Relaxed structures: Ba2MgMoO6

In Ba2MgMoO6, one Mg atom in 4 was replaced by Na, Fe or Au. All runs used one cell of 40 atoms, in which the atoms and the lattice relaxed.

Na substituting for Mg in Ba2MgMoO6 (Fm-3m), 1 in 4, relaxed in r2SCAN (VASP):
{"group": "Pm-3m", "cell": {"a": 8.152}, "sites": [["Ba", "8g", 0.2485, 0.2485, 0.2485], ["Mg", "3c", 0, 0.5, 0.5], ["Mo", "1b", 0.5, 0.5, 0.5], ["Mo", "3d", 0, 0, 0.5], ["Na", "1a", 0, 0, 0], ["O", "6e", 0, 0, 0.2705], ["O", "6f", 0.2627, 0.5, 0.5], ["O", "12h", 0, 0.2397, 0.5]]}

Na substituting for Mg in Ba2MgMoO6 (Fm-3m), 1 in 4, relaxed in PBEsol (VASP):
{"group": "Pm-3m", "cell": {"a": 8.104}, "sites": [["Ba", "8g", 0.2485, 0.2485, 0.2485], ["Mg", "3c", 0, 0.5, 0.5], ["Mo", "1b", 0.5, 0.5, 0.5], ["Mo", "3d", 0, 0, 0.5], ["Na", "1a", 0, 0, 0], ["O", "6e", 0, 0, 0.2695], ["O", "6f", 0.262, 0.5, 0.5], ["O", "12h", 0, 0.2402, 0.5]]}

Au substituting for Mg in Ba2MgMoO6 (Fm-3m), 1 in 4, spin-polarized, relaxed in r2SCAN (VASP) (doubtful: two programs disagree under PBEsol):
{"group": "Pm-3m", "cell": {"a": 8.172}, "sites": [["Au", "1a", 0, 0, 0], ["Ba", "8g", 0.2512, 0.2512, 0.2512], ["Mg", "3c", 0, 0.5, 0.5], ["Mo", "1b", 0.5, 0.5, 0.5], ["Mo", "3d", 0, 0, 0.5], ["O", "6e", 0, 0, 0.2703], ["O", "6f", 0.263, 0.5, 0.5], ["O", "12h", 0, 0.2386, 0.5]]}

Au substituting for Mg in Ba2MgMoO6 (Fm-3m), 1 in 4, spin-polarized, relaxed in PBEsol (VASP) (doubtful: two programs disagree under PBEsol):
{"group": "Pm-3m", "cell": {"a": 8.122}, "sites": [["Au", "1a", 0, 0, 0], ["Ba", "8g", 0.2512, 0.2512, 0.2512], ["Mg", "3c", 0, 0.5, 0.5], ["Mo", "1b", 0.5, 0.5, 0.5], ["Mo", "3d", 0, 0, 0.5], ["O", "6e", 0, 0, 0.2693], ["O", "6f", 0.2623, 0.5, 0.5], ["O", "12h", 0, 0.2392, 0.5]]}
